Relaxed crystal structures

Mg2FeO3 (C2/m), relaxed in r2SCAN+U:
{"group": "C2/m", "cell": {"a": 5.216, "b": 2.977, "c": 7.424, "beta": 90.71}, "sites": [["Mg", "4i", 0.3317, 0, 0.3367], ["Fe", "2a", 0, 0, 0], ["O", "2c", 0, 0, 0.5], ["O", "4i", 0.3398, 0, 0.8226]]}

Mg3FeO4 (P-1), relaxed in r2SCAN+U:
{"group": "P-1", "cell": {"a": 2.982, "b": 5.164, "c": 5.223, "alpha": 98.98, "beta": 90.74, "gamma": 105.62}, "sites": [["Mg", "1a", 0, 0, 0], ["Mg", "2i", 0.2424, 0.4948, 0.7511], ["Fe", "1f", 0.5, 0, 0.5], ["O", "2i", 0.1462, 0.2585, 0.3727], ["O", "2i", 0.3722, 0.7464, 0.1155]]}

Mg4FeO5 (P-1), relaxed in r2SCAN+U:
{"group": "P-1", "cell": {"a": 2.98, "b": 5.162, "c": 6.726, "alpha": 98.01, "beta": 102.54, "gamma": 105.88}, "sites": [["Mg", "2i", 0.2002, 0.7991, 0.6006], ["Mg", "2i", 0.4102, 0.6056, 0.2027], ["Fe", "1a", 0, 0, 0], ["O", "1h", 0.5, 0.5, 0.5], ["O", "2i", 0.1036, 0.899, 0.3065], ["O", "2i", 0.2763, 0.6898, 0.8966]]}
